Relaxed point defects in SbNbO4 (Pnna)

Each is one defect in a periodic cell, named by the atoms that it adds and removes. Nearby atoms may have rearranged, and its site needn't be the most stable one. Unless it was free, the lattice is the bulk crystal's, which may come from another functional.

O in place of one Nb atom (Nb15O65Sb16, charge -7), loosely relaxed in r2SCAN:
96
Lattice="11.1695 0 0 5.5848 0 -9.988 0 11.8891 0" pbc="T T T"
O 7.445 3.917 -9.986
O 15.95 3.531 -9.857
O 12.095 8.342 -9.76
O 8.903 1.13 -9.738
O 6.525 8.398 -9.709
O 14.48 1.072 -9.603
O 10.651 10.725 -9.539
O 16.226 10.725 -9.529
Sb 12.74 0.197 -8.897
Sb 7.317 0.337 -8.906
Nb 15.924 8.902 -8.78
Nb 14.624 2.995 -8.672
Nb 10.342 8.938 -8.749
Sb 7.254 5.664 -8.615
O 11.605 3.837 -8.232
Sb 12.189 5.772 -8.224
O 4.851 7.048 -8.038
O 7.271 2.082 -7.766
O 14.245 4.741 -7.798
O 8.844 4.897 -7.775
O 10.487 7.106 -7.771
O 13.084 1.924 -7.698
O 14.508 9.485 -7.661
O 8.938 9.533 -7.638
O 4.581 2.26 -7.332
O 6.023 4.728 -7.305
O 6.063 9.49 -7.253
O 11.755 9.473 -7.253
O 10.225 1.97 -7.019
O 13.452 7.03 -6.956
O 7.728 7.105 -7
Sb 4.085 6.023 -6.581
Nb 11.705 3.088 -6.487
Nb 6.371 2.976 -6.396
O 11.536 5.27 -6.365
Sb 9.509 6.061 -6.301
Nb 7.549 8.968 -6.269
Nb 13.164 8.875 -6.211
Sb 10.029 0.218 -6.067
Sb 4.322 11.886 -5.978
O 6.07 1.093 -5.413
O 7.862 10.743 -5.412
O 13.601 10.683 -5.375
O 11.759 1.048 -5.341
O 3.822 8.264 -5.256
O 13.243 3.395 -5.216
O 7.712 3.502 -5.231
O 9.379 8.349 -5.237
O 4.879 3.597 -5.054
O 10.447 3.473 -4.883
O 12.172 8.217 -4.696
O 6.629 8.282 -4.7
O 3.304 1.045 -4.627
O 8.915 1.075 -4.583
O 5.172 10.748 -4.549
O 10.883 10.766 -4.484
Sb 7.111 0.052 -4.029
Sb 12.711 11.855 -3.999
Nb 3.517 3.019 -3.891
Nb 4.826 8.897 -3.787
Nb 10.38 9.021 -3.784
Nb 9.102 2.98 -3.668
Sb 6.87 6.126 -3.641
Sb 12.387 6.065 -3.448
O 8.764 4.829 -2.971
O 5.113 7.021 -3.037
O 3.267 4.774 -2.938
O 10.568 7.056 -2.947
O 7.383 2.32 -2.809
O 8.994 9.555 -2.673
O 4.703 2.212 -2.611
O 1.896 2.412 -2.57
O 3.448 9.407 -2.647
O 10.205 2.352 -2.281
O 6.084 4.856 -2.286
O 6.21 9.524 -2.341
O 11.774 9.498 -2.311
O 7.832 7.098 -2.151
O 11.447 4.833 -2.094
O 2.095 7.069 -2.021
Sb 9.58 5.982 -1.554
Sb 4.347 5.606 -1.474
Nb 6.221 2.91 -1.285
Nb 0.776 3.054 -1.204
Nb 1.989 8.9 -1.192
Nb 7.575 9.007 -1.175
Sb 4.195 11.798 -1
Sb 9.932 11.874 -0.941
O 4.723 3.819 -0.568
O 2.427 10.759 -0.556
O 7.986 10.797 -0.492
O 6.102 1.134 -0.352
O 0.515 1.16 -0.324
O 9.32 8.275 -0.296
O 7.68 3.474 -0.217
O 3.701 8.265 -0.137

O in place of one Nb atom (Nb15O65Sb16, charge +2, atomic moments summing to 0.9 μB), loosely relaxed in r2SCAN:
96
Lattice="11.1695 0 0 5.5848 0 -9.988 0 11.8891 0" pbc="T T T"
O 15.939 3.506 -9.848
O 12.202 8.199 -9.827
O 6.712 7.732 -9.715
O 10.853 10.674 -9.706
O 14.389 1.134 -9.61
O 10.757 3.706 -9.453
O 16.349 10.901 -9.457
O 8.775 0.596 -9.102
Sb 12.613 11.874 -9.035
O 9.831 2.881 -8.863
Sb 6.959 11.811 -8.919
Nb 5.05 8.901 -8.78
Nb 10.496 8.92 -8.768
Nb 14.621 2.953 -8.67
Sb 6.95 5.985 -8.574
Sb 12.487 5.98 -8.428
O 8.741 5.275 -8.291
O 5.144 6.879 -8.08
O 12.831 2.357 -7.758
O 14.284 4.767 -7.829
O 10.787 7.16 -7.779
O 6.702 10.109 -7.742
O 12.146 9.587 -7.586
O 6.882 1.364 -7.546
O 10.046 2.633 -7.539
O 9.329 9.63 -7.488
O 15.071 9.281 -7.403
O 6.062 4.658 -7.304
O 4.42 2.286 -7.204
O 7.686 7.259 -7.184
O 13.572 7.043 -7.083
O 11.51 4.911 -6.974
Sb 9.615 5.954 -6.664
Sb 4.21 5.876 -6.592
Nb 6.281 2.802 -6.34
Nb 11.922 3.045 -6.266
Nb 13.255 8.904 -6.257
Nb 7.731 8.998 -6.257
Sb 9.725 0.018 -5.974
Sb 4.281 0.029 -5.873
O 11.625 1.15 -5.498
O 7.933 10.838 -5.376
O 13.582 10.759 -5.414
O 7.69 3.335 -5.268
O 9.2 8.333 -5.179
O 5.939 1.145 -5.108
O 13.215 3.572 -5.061
O 6.368 8.474 -5.055
O 10.365 3.49 -5.002
O 4.92 3.553 -4.976
O 12.041 8.306 -4.982
O 3.607 8.212 -4.95
O 10.767 10.744 -4.671
O 3.208 1.149 -4.545
O 8.899 1.05 -4.425
O 5.106 10.783 -4.412
Sb 12.576 0.035 -4.114
Sb 7.034 11.885 -3.869
Nb 4.836 8.908 -3.762
Nb 10.42 8.954 -3.769
Nb 9.144 2.94 -3.722
Nb 3.602 3.003 -3.725
Sb 12.525 5.975 -3.631
Sb 6.884 5.942 -3.419
O 3.226 4.87 -3.065
O 10.64 7.035 -3.086
O 8.693 4.774 -2.961
O 5.134 7.071 -2.843
O 7.45 2.274 -2.634
O 9.105 9.543 -2.63
O 11.434 4.76 -2.423
O 11.859 9.356 -2.366
O 3.529 9.496 -2.422
O 6.356 9.478 -2.426
O 10.304 2.408 -2.288
O 1.999 2.542 -2.339
O 4.643 2.462 -2.273
O 2.284 6.996 -2.149
O 7.944 7.059 -2.101
O 5.972 4.791 -2.042
Sb 9.716 5.961 -1.657
Sb 4.07 5.923 -1.538
Nb 6.39 2.949 -1.255
Nb 2.136 8.847 -1.262
Nb 0.702 3.222 -1.195
Nb 7.647 8.972 -1.211
Sb 9.952 0.16 -0.946
Sb 4.099 0.031 -0.768
O 5.951 1.145 -0.364
O 7.985 10.778 -0.437
O 0.537 1.177 -0.29
O 2.151 10.554 -0.308
O 9.505 8.492 -0.175
O 7.689 3.652 -0.137
O 1.459 4.681 -0.094
O 3.776 8.185 -0.091

O in place of one Nb atom (Nb15O65Sb16, charge -2, atomic moments summing to 0.9 μB), loosely relaxed in r2SCAN:
96
Lattice="11.1695 0 0 5.5848 0 -9.988 0 11.8891 0" pbc="T T T"
O 16.086 3.563 -9.818
O 6.519 8.349 -9.797
O 12.137 8.275 -9.757
O 8.881 1.083 -9.738
O 10.769 10.737 -9.59
O 14.49 1.102 -9.546
O 16.247 10.724 -9.531
O 10.954 3.687 -9.375
Sb 12.705 0.067 -9.027
Sb 7.298 0.327 -8.874
O 9.953 2.982 -8.785
Nb 15.948 8.904 -8.788
Nb 10.352 8.951 -8.805
Nb 14.734 3.03 -8.668
Sb 7.141 5.629 -8.633
Sb 12.351 5.988 -8.44
O 4.899 7.082 -7.951
O 14.292 4.81 -7.906
O 8.78 4.899 -7.857
O 10.622 7.072 -7.881
O 7.265 2.083 -7.742
O 12.979 2.315 -7.739
O 10.263 2.455 -7.577
O 9.003 9.51 -7.65
O 14.551 9.491 -7.631
O 6.163 9.483 -7.288
O 11.77 9.497 -7.318
O 4.54 2.281 -7.207
O 6.022 4.697 -7.237
O 11.581 4.86 -6.964
O 13.373 7.038 -7.038
O 7.831 7.074 -7.031
Sb 4.017 6.075 -6.551
Sb 9.569 6.022 -6.47
Nb 6.393 2.977 -6.356
Nb 12.016 3.054 -6.279
Nb 7.548 8.866 -6.249
Nb 13.167 8.986 -6.217
Sb 4.353 0.091 -5.978
Sb 9.805 11.851 -5.979
O 11.689 1.123 -5.505
O 6.104 1.067 -5.381
O 8.023 10.748 -5.428
O 13.564 10.764 -5.385
O 3.789 8.211 -5.258
O 7.742 3.498 -5.194
O 9.383 8.301 -5.229
O 13.363 3.559 -5.137
O 10.493 3.459 -4.948
O 4.985 3.497 -4.823
O 6.588 8.222 -4.734
O 12.177 8.253 -4.735
O 8.901 1.061 -4.552
O 5.221 10.735 -4.593
O 10.785 10.767 -4.63
O 3.335 1.113 -4.543
Sb 12.663 0.093 -4.06
Sb 7.104 11.864 -4.01
Nb 4.806 8.931 -3.82
Nb 10.39 8.96 -3.793
Nb 3.615 3.037 -3.665
Nb 9.164 2.987 -3.727
Sb 6.786 5.969 -3.455
Sb 12.378 6.025 -3.504
O 8.749 4.807 -2.977
O 3.183 4.853 -2.962
O 5.029 7.034 -2.885
O 10.62 7.07 -2.905
O 7.392 2.296 -2.747
O 1.85 2.384 -2.667
O 3.446 9.446 -2.691
O 9.026 9.51 -2.655
O 6.232 9.468 -2.376
O 11.819 9.583 -2.398
O 10.194 2.38 -2.291
O 4.584 2.433 -2.151
O 11.469 4.828 -2.133
O 2.226 7.043 -2.089
O 7.825 7.037 -2.104
O 5.976 4.797 -2.006
Sb 3.964 6.025 -1.497
Sb 9.613 5.951 -1.537
Nb 6.418 2.964 -1.303
Nb 0.818 3.05 -1.224
Nb 1.975 9.009 -1.211
Nb 7.594 8.957 -1.202
Sb 4.253 11.865 -1.019
Sb 9.975 0.039 -0.916
O 2.486 10.721 -0.514
O 7.947 10.781 -0.465
O 6.118 1.138 -0.406
O 0.534 1.164 -0.335
O 9.318 8.25 -0.262
O 7.817 3.543 -0.218
O 3.758 8.206 -0.242
O 1.978 3.914 -0.109

O in place of one Nb atom (Nb15O65Sb16, charge -4, atomic moments summing to 0.8 μB), loosely relaxed in r2SCAN:
96
Lattice="11.1695 0 0 5.5848 0 -9.988 0 11.8891 0" pbc="T T T"
O 12.914 3.679 -9.814
O 14.51 8.376 -9.774
O 8.793 1.146 -9.691
O 7.24 3.857 -9.748
O 8.962 8.371 -9.739
O 14.28 1.164 -9.646
O 10.621 10.798 -9.554
O 16.01 10.788 -9.474
Sb 12.38 11.849 -9.036
Sb 7.205 0.405 -8.826
Nb 14.644 2.945 -8.833
Nb 10.365 8.892 -8.67
Nb 15.946 8.95 -8.691
Sb 7.354 5.618 -8.637
Sb 12.665 5.911 -8.418
O 10.609 2.892 -8.076
O 14.477 4.881 -7.97
O 5.098 7.134 -7.952
O 8.978 4.852 -7.85
O 10.779 7.129 -7.842
O 10.708 1.635 -7.671
O 4.841 2.417 -7.711
O 6.531 9.527 -7.677
O 12.15 9.602 -7.695
O 7.502 2.069 -7.5
O 13.242 2.447 -7.434
O 6.128 4.791 -7.212
O 9.379 9.615 -7.189
O 14.934 9.606 -7.158
O 13.565 7.098 -7.059
O 8.046 7.088 -6.995
O 11.753 4.941 -6.944
Sb 4.409 5.903 -6.612
Sb 9.866 5.904 -6.464
Nb 6.355 2.894 -6.298
Nb 7.597 8.832 -6.325
Nb 13.172 8.873 -6.277
Nb 11.816 2.903 -6.229
Sb 3.982 11.789 -5.987
Sb 9.581 11.777 -5.864
O 5.904 1.1 -5.436
O 11.558 1.084 -5.313
O 10.108 3.465 -5.328
O 4.582 3.564 -5.295
O 7.81 10.77 -5.349
O 13.4 10.764 -5.348
O 6.25 8.32 -5.127
O 11.804 8.349 -5.113
O 7.439 3.592 -4.952
O 12.947 3.53 -4.83
O 3.409 8.284 -4.821
O 9.016 8.365 -4.768
O 3.126 1.087 -4.552
O 5.01 10.752 -4.6
O 8.713 1.073 -4.478
O 10.618 10.775 -4.479
Sb 6.752 11.848 -4.003
Sb 12.438 11.856 -3.937
Nb 3.538 2.942 -3.849
Nb 9.085 2.903 -3.705
Nb 4.808 8.819 -3.715
Sb 7.143 6.014 -3.577
Nb 10.389 8.861 -3.644
Sb 12.726 5.983 -3.462
O 3.342 4.86 -2.975
O 8.972 4.866 -2.985
O 5.294 7.032 -3.044
O 10.798 7.066 -2.899
O 4.921 2.321 -2.763
O 6.569 9.585 -2.729
O 12.167 9.589 -2.736
O 10.523 2.422 -2.634
O 7.649 2.488 -2.451
O 2.141 2.452 -2.323
O 6.203 4.872 -2.251
O 3.823 9.462 -2.243
O 9.379 9.573 -2.182
O 11.699 4.859 -2.109
O 2.333 7.112 -2.053
O 7.954 7.11 -2.107
Sb 4.46 5.718 -1.501
Sb 9.952 5.786 -1.497
Nb 1.985 8.929 -1.253
Nb 7.577 8.87 -1.285
Nb 6.193 2.96 -1.172
Nb 0.798 2.963 -1.147
Sb 3.987 11.815 -1.019
Sb 9.628 11.776 -0.938
O 4.619 3.867 -0.652
O 2.286 10.781 -0.506
O 7.777 10.832 -0.501
O 5.958 1.157 -0.43
O 10.083 3.699 -0.329
O 0.421 1.253 -0.24
O 0.567 8.419 -0.166
O 6.187 8.372 -0.134

O in place of one Nb atom (Nb15O65Sb16, charge -6, atomic moments summing to 0.9 μB), loosely relaxed in r2SCAN:
96
Lattice="11.1695 0 0 5.5848 0 -9.988 0 11.8891 0" pbc="T T T"
O 7.435 3.899 -9.97
O 15.948 3.521 -9.826
O 8.904 1.129 -9.728
O 12.111 8.343 -9.747
O 6.51 8.4 -9.727
O 14.474 1.085 -9.601
O 10.676 10.738 -9.546
O 16.202 10.733 -9.521
Sb 12.742 0.16 -8.933
Sb 7.319 0.33 -8.9
Nb 15.911 8.911 -8.788
Nb 10.341 8.953 -8.766
Sb 7.235 5.631 -8.658
Nb 14.623 3.01 -8.648
Sb 12.283 5.871 -8.282
O 11.813 3.804 -8.212
O 4.843 7.068 -8.017
O 7.253 2.068 -7.755
O 14.27 4.789 -7.821
O 8.857 4.921 -7.833
O 10.548 7.12 -7.787
O 13.035 1.922 -7.713
O 8.944 9.535 -7.65
O 14.486 9.469 -7.664
O 4.549 2.273 -7.288
O 6.051 4.719 -7.295
O 6.065 9.495 -7.265
O 11.747 9.493 -7.248
O 10.215 2.012 -6.962
O 13.398 7.006 -6.955
O 7.757 7.115 -7.025
O 11.454 5.128 -6.555
Sb 4.073 6.069 -6.554
Nb 6.382 2.987 -6.384
Nb 11.737 3.026 -6.395
Sb 9.478 6.1 -6.364
Nb 7.544 8.982 -6.274
Nb 13.148 8.919 -6.195
Sb 10.015 0.209 -6.055
Sb 4.344 0.024 -5.969
O 6.075 1.092 -5.396
O 13.59 10.68 -5.352
O 7.885 10.751 -5.42
O 11.765 1.043 -5.339
O 3.815 8.222 -5.298
O 9.384 8.341 -5.253
O 13.258 3.375 -5.199
O 7.745 3.493 -5.235
O 4.902 3.581 -5.01
O 10.502 3.473 -4.805
O 12.162 8.209 -4.704
O 6.627 8.274 -4.721
O 3.311 1.039 -4.599
O 8.924 1.072 -4.566
O 5.178 10.729 -4.566
O 10.873 10.771 -4.492
Sb 7.131 0.052 -4.021
Sb 12.705 11.852 -3.977
Nb 3.545 3.006 -3.85
Nb 4.807 8.895 -3.813
Nb 10.373 9.017 -3.791
Sb 6.862 6.127 -3.657
Nb 9.102 2.99 -3.644
Sb 12.363 6.054 -3.426
O 5.1 7.008 -3.071
O 8.761 4.827 -2.961
O 3.249 4.76 -2.921
O 10.556 7.057 -2.935
O 7.376 2.311 -2.807
O 3.42 9.396 -2.695
O 8.975 9.54 -2.688
O 4.684 2.199 -2.555
O 1.883 2.405 -2.568
O 6.068 4.843 -2.314
O 6.181 9.485 -2.348
O 11.771 9.503 -2.329
O 10.182 2.344 -2.236
O 11.442 4.834 -2.068
O 7.811 7.089 -2.148
O 2.094 7.064 -2.029
Sb 4.35 5.624 -1.486
Sb 9.556 5.997 -1.538
Nb 6.228 2.924 -1.278
Nb 0.766 3.045 -1.205
Nb 1.981 8.905 -1.199
Nb 7.566 9.006 -1.192
Sb 4.202 11.815 -1.005
Sb 9.941 0.013 -0.941
O 2.434 10.755 -0.571
O 4.76 3.852 -0.527
O 7.965 10.806 -0.52
O 6.098 1.145 -0.346
O 0.515 1.157 -0.317
O 9.31 8.269 -0.302
O 7.673 3.501 -0.205
O 3.707 8.281 -0.159

O in place of one Sb atom (Nb16O65Sb15, charge +1), loosely relaxed in r2SCAN:
96
Lattice="11.1695 0 0 5.5848 0 -9.988 0 11.8891 0" pbc="T T T"
O 7.632 3.518 -9.985
O 10.436 3.522 -9.867
O 16.092 3.423 -9.78
O 12.147 8.239 -9.797
O 6.648 8.72 -9.838
O 14.391 1.167 -9.588
O 10.796 10.806 -9.615
O 16.148 10.943 -9.627
O 6.257 11.653 -9.648
O 8.943 1.16 -9.318
Sb 12.737 11.853 -8.939
Nb 16.02 8.915 -8.831
Nb 10.423 8.957 -8.8
Nb 9.128 2.987 -8.621
Nb 14.71 3.013 -8.605
Sb 12.407 5.945 -8.475
Sb 6.952 5.879 -8.44
O 14.329 4.851 -7.971
O 5.053 7.088 -7.98
O 8.752 4.882 -7.906
O 10.632 7.085 -7.896
O 14.631 9.559 -7.767
O 12.994 2.329 -7.603
O 9.074 9.494 -7.63
O 7.451 2.408 -7.501
O 11.882 9.568 -7.426
O 6.2 9.526 -7.33
O 13.432 7.08 -7.172
O 4.56 2.407 -7.12
O 10.206 2.419 -7.138
O 7.864 7.09 -7.105
O 6.031 4.831 -7.009
O 11.637 4.829 -6.984
Sb 4.006 6.142 -6.534
Sb 9.592 6.151 -6.443
Nb 7.609 9.025 -6.268
Nb 13.208 8.979 -6.254
Nb 6.327 3.02 -6.205
Nb 11.926 3.032 -6.225
Sb 4.345 0.053 -5.974
Sb 9.899 0.107 -5.989
O 3.894 8.175 -5.499
O 6.102 1.096 -5.367
O 11.693 1.103 -5.388
O 13.611 10.728 -5.425
O 8.021 10.765 -5.413
O 9.425 8.188 -5.285
O 13.342 3.489 -4.981
O 7.675 3.554 -4.946
O 12.182 8.234 -4.857
O 6.673 8.17 -4.82
O 10.557 3.547 -4.692
O 4.953 3.455 -4.569
O 5.231 10.703 -4.635
O 10.762 10.738 -4.64
O 3.315 1.049 -4.536
O 8.904 1.11 -4.537
Sb 7.135 0.046 -4.002
Sb 12.698 0.01 -4.002
Nb 4.898 8.86 -3.971
Nb 10.402 8.971 -3.836
Nb 9.112 3.052 -3.659
Nb 3.468 2.935 -3.632
Sb 6.852 5.92 -3.507
Sb 12.414 6.043 -3.376
O 5.052 6.933 -3.048
O 3.423 9.169 -2.959
O 10.647 7.05 -2.878
O 8.765 4.791 -2.812
O 3.167 4.68 -2.699
O 9.018 9.451 -2.697
O 1.772 2.209 -2.589
O 7.399 2.217 -2.596
O 11.899 9.537 -2.496
O 6.201 9.413 -2.413
O 4.502 1.775 -2.082
O 10.132 2.221 -2.136
O 5.942 4.725 -2.107
O 7.809 7.016 -2.071
O 11.58 4.78 -2.017
O 2.245 7.064 -1.966
Sb 4.067 6.031 -1.52
Sb 9.559 6.114 -1.434
Nb 2.154 9.185 -1.335
O 2.928 11.053 -1.288
Sb 9.633 0.307 -1.241
Nb 6.358 3.014 -1.227
Nb 0.748 3.057 -1.24
Nb 7.568 8.969 -1.241
Sb 4.318 0.338 -0.711
O 0.372 0.802 -0.623
O 7.915 10.717 -0.405
O 6.139 1.092 -0.311
O 9.408 8.223 -0.318
O 3.796 8.425 -0.287
O 7.663 3.57 -0.079

O in place of one Sb atom (Nb16O65Sb15, charge +3, atomic moments summing to 1.7 μB), loosely relaxed in r2SCAN:
96
Lattice="11.1695 0 0 5.5848 0 -9.988 0 11.8891 0" pbc="T T T"
O 6.231 1.03 -9.985
O 9.015 1.57 -9.883
O 15.989 3.334 -9.889
O 13.066 3.564 -9.885
O 7.197 4.504 -9.86
O 12.01 8.425 -9.86
O 8.65 9.656 -9.869
O 6.725 7.482 -9.754
O 16.2 10.468 -9.769
O 14.416 1.027 -9.49
O 6.99 0.245 -9.423
O 10.804 10.88 -9.446
Sb 12.607 0.044 -8.858
Nb 10.26 8.976 -8.874
Nb 9.023 3.152 -8.826
Nb 15.95 8.855 -8.812
Nb 14.666 2.883 -8.663
Sb 6.922 5.969 -8.481
Sb 12.459 6.005 -8.447
O 8.713 5.052 -7.971
O 5.085 6.885 -8.013
O 14.31 4.746 -7.871
O 10.707 7.141 -7.876
O 7.471 2.535 -7.776
O 10.298 2.646 -7.652
O 14.62 9.41 -7.693
O 12.995 2.224 -7.567
O 6.276 9.391 -7.475
O 11.829 9.477 -7.438
O 9.233 9.392 -7.343
O 4.591 2.28 -7.226
O 5.986 4.786 -7.157
O 7.838 7.098 -7.071
O 11.589 4.891 -7.026
O 13.462 7.042 -7.037
Sb 4.093 5.911 -6.55
Sb 9.681 6.072 -6.535
Nb 6.352 2.98 -6.312
Nb 13.134 8.952 -6.26
Nb 11.95 3.059 -6.235
Nb 7.583 8.973 -6.245
Sb 4.31 0.083 -6.036
Sb 9.778 0.049 -5.907
O 6.106 1.091 -5.469
O 13.525 10.766 -5.477
O 11.598 1.155 -5.415
O 7.947 10.777 -5.364
O 3.738 8.313 -5.228
O 7.634 3.507 -5.087
O 13.217 3.521 -4.959
O 10.37 3.566 -5.04
O 4.897 3.553 -4.871
O 9.235 8.327 -4.891
O 6.535 8.208 -4.82
O 12.126 8.314 -4.721
O 3.29 1.108 -4.599
O 5.173 10.779 -4.595
O 10.778 10.778 -4.571
O 8.844 1.116 -4.469
Sb 12.656 0.043 -4.089
Sb 7.008 0.033 -3.998
Nb 4.817 8.934 -3.852
Nb 3.611 2.957 -3.691
Nb 9.149 3.089 -3.72
Sb 12.417 6.169 -3.678
Nb 10.416 9.018 -3.683
Sb 6.87 6.076 -3.632
O 8.8 4.902 -3.024
O 3.345 4.714 -2.86
O 5.129 7.036 -2.949
O 10.728 7.125 -2.866
O 7.489 2.507 -2.539
O 3.542 9.29 -2.535
O 6.374 9.568 -2.506
O 10.367 2.465 -2.368
O 11.585 4.874 -2.352
O 9.227 9.757 -2.358
O 4.745 2.178 -2.323
O 1.987 2.404 -2.26
O 2.399 6.854 -2.203
O 7.901 7.148 -2.23
O 6.055 4.965 -2.058
O 11.988 9.417 -2.093
Sb 4.234 5.851 -1.569
Sb 9.567 6.135 -1.515
Nb 11.839 3.338 -1.353
Nb 6.324 3.089 -1.258
Nb 7.564 8.946 -1.253
Nb 2.196 8.591 -1.196
Sb 9.618 11.65 -1.003
Sb 4.407 0.237 -0.95
O 7.891 10.776 -0.387
O 6.092 1.204 -0.316
O 4.477 4.268 -0.293
O 3.976 7.3 -0.305
O 9.292 8.042 -0.254

O in place of one Sb atom (Nb16O65Sb15, charge -1), loosely relaxed in r2SCAN:
96
Lattice="11.1695 0 0 5.5848 0 -9.988 0 11.8891 0" pbc="T T T"
O 10.443 3.665 -9.935
O 12.054 8.235 -9.869
O 14.799 8.511 -9.924
O 6.417 8.481 -9.792
O 9.022 1.196 -9.666
O 14.437 1.238 -9.735
O 10.762 10.778 -9.531
Sb 12.691 0.058 -9.088
O 16.124 11.025 -9.015
Nb 9.155 2.861 -8.804
Nb 14.71 3.075 -8.812
Nb 10.414 8.95 -8.765
Nb 4.915 8.892 -8.645
Sb 12.452 5.996 -8.535
Sb 7.048 5.863 -8.45
O 8.784 4.857 -7.952
O 14.348 4.888 -7.998
O 10.711 7.077 -7.857
O 5.211 11.888 -7.949
O 12.996 2.358 -7.751
O 5.056 7.108 -7.812
O 7.424 2.473 -7.723
O 12.017 9.521 -7.472
O 9.215 9.494 -7.443
O 10.215 2.35 -7.329
O 4.559 2.479 -7.347
O 6.397 9.467 -7.285
O 13.498 7.106 -7.177
O 14.927 9.806 -7.206
O 6.004 4.832 -7.074
O 11.586 4.83 -7.105
O 7.934 7.032 -7.062
Sb 4.092 5.933 -6.52
Sb 9.717 5.957 -6.504
Nb 6.298 2.928 -6.346
Nb 11.942 2.992 -6.335
Nb 13.251 8.89 -6.252
Nb 7.701 8.881 -6.154
Sb 4.254 11.599 -6.109
Sb 9.849 11.869 -5.985
O 5.996 0.969 -5.612
O 11.683 1.104 -5.458
O 13.628 10.793 -5.445
O 8.052 10.696 -5.324
O 3.794 8.101 -5.208
O 7.609 3.424 -5.052
O 13.258 3.566 -5.146
O 9.433 8.153 -5.149
O 10.453 3.507 -4.884
O 4.88 3.603 -4.923
O 3.347 1.065 -4.782
O 12.204 8.344 -4.817
O 5.224 10.609 -4.753
O 6.634 8.151 -4.74
O 8.828 1.067 -4.614
O 10.79 10.76 -4.597
Sb 7.014 0.03 -4.108
Sb 12.734 0.121 -4.072
Nb 3.573 2.979 -3.776
Nb 4.853 8.8 -3.811
Nb 10.437 8.962 -3.757
Nb 9.1 2.967 -3.744
Sb 12.499 5.978 -3.453
Sb 6.91 5.976 -3.448
O 3.177 4.762 -2.902
O 8.788 4.759 -2.881
O 5.093 6.997 -2.898
O 10.72 7.048 -2.914
O 1.827 2.272 -2.785
O 3.499 9.371 -2.685
O 7.409 2.291 -2.648
O 9.086 9.438 -2.587
O 6.266 9.52 -2.458
O 4.629 2.309 -2.385
O 11.885 9.529 -2.419
O 10.132 2.095 -2.325
O 11.494 4.751 -2.187
O 5.943 4.795 -2.112
O 2.281 6.996 -2.012
O 7.898 7.035 -2.05
Sb 4.091 5.891 -1.495
Sb 9.745 5.917 -1.549
Nb 0.843 2.947 -1.271
Nb 6.326 2.981 -1.268
Nb 2.07 9.042 -1.218
Nb 7.578 8.995 -1.231
Sb 10.066 0.325 -1.056
Sb 4.204 11.847 -0.977
O 2.533 10.722 -0.569
O 7.829 10.792 -0.524
O 6.094 1.165 -0.385
O 0.507 1.256 -0.436
O 2.118 3.704 -0.167
O 7.639 3.696 -0.131
O 3.674 8.253 -0.078
O 10.442 3.639 -0.026

O in place of one Sb atom (Nb16O65Sb15, charge -3), loosely relaxed in r2SCAN:
96
Lattice="11.1695 0 0 5.5848 0 -9.988 0 11.8891 0" pbc="T T T"
O 10.597 3.623 -9.822
O 16.146 3.568 -9.769
O 9.194 1.212 -9.656
O 6.469 8.114 -9.702
O 12.121 8.245 -9.729
O 7.614 10.45 -9.68
O 16.11 10.696 -9.6
O 10.751 10.793 -9.553
O 14.527 1.124 -9.533
Sb 12.783 0.115 -8.974
Nb 9.17 2.903 -8.771
Nb 10.398 9.026 -8.79
Nb 15.984 8.991 -8.84
Nb 14.762 3.053 -8.655
Sb 6.757 6.049 -8.507
Sb 12.375 6.076 -8.487
O 8.78 4.831 -7.992
O 14.332 4.813 -7.877
O 5.001 7.028 -7.868
O 10.625 7.062 -7.918
O 12.966 2.325 -7.731
O 7.441 2.411 -7.678
O 14.629 9.467 -7.574
O 9.105 9.433 -7.514
O 6.213 9.464 -7.309
O 11.839 9.503 -7.345
O 4.575 2.317 -7.194
O 10.196 2.319 -7.246
O 11.544 4.839 -7.08
O 7.807 7.063 -7.097
O 5.936 4.831 -7.041
O 13.383 7.052 -7.049
Sb 9.578 5.944 -6.581
Sb 3.998 6.03 -6.467
Nb 6.364 3.046 -6.316
Nb 11.926 3.05 -6.3
Nb 7.587 8.969 -6.201
Nb 13.212 9.005 -6.192
Sb 4.366 0.082 -5.972
Sb 9.916 0.066 -5.978
O 6.114 1.126 -5.384
O 11.704 1.124 -5.398
O 7.988 10.785 -5.415
O 13.588 10.796 -5.401
O 3.8 8.208 -5.26
O 7.669 3.62 -5.109
O 13.294 3.551 -5.133
O 9.328 8.245 -5.122
O 10.487 3.575 -4.877
O 4.901 3.576 -4.812
O 6.581 8.242 -4.742
O 12.162 8.338 -4.722
O 3.347 1.121 -4.559
O 8.893 1.138 -4.603
O 5.194 10.766 -4.562
O 10.737 10.783 -4.543
Sb 7.148 0.091 -4.005
Sb 12.742 0.135 -3.989
Nb 4.797 8.948 -3.806
Nb 10.397 8.975 -3.773
Nb 3.565 3.055 -3.661
Nb 9.116 3.063 -3.713
Sb 6.83 6.036 -3.494
Sb 12.387 5.984 -3.375
O 3.145 4.826 -2.852
O 8.741 4.865 -2.941
O 5.013 7.037 -2.922
O 10.628 7.066 -2.851
O 1.782 2.283 -2.778
O 7.362 2.336 -2.744
O 3.37 9.334 -2.717
O 9.024 9.493 -2.584
O 10.131 2.406 -2.289
O 6.191 9.452 -2.336
O 4.605 2.34 -2.235
O 11.773 9.491 -2.239
O 5.995 4.84 -2.086
O 7.813 7.056 -2.075
O 11.487 4.801 -2.038
O 2.214 7.026 -1.957
Sb 9.608 5.99 -1.487
Sb 4.005 6.069 -1.462
Nb 6.388 3.093 -1.26
Nb 0.794 2.904 -1.234
Nb 7.597 8.987 -1.183
Nb 2.01 9.046 -1.112
Sb 10.003 0.124 -0.98
Sb 4.492 0.155 -1.05
O 2.575 11.003 -0.927
O 0.453 1.172 -0.507
O 6.253 1.161 -0.4
O 7.874 10.76 -0.41
O 2.194 3.559 -0.195
O 7.814 3.584 -0.175
O 9.265 8.189 -0.178
O 3.781 8.262 -0.225
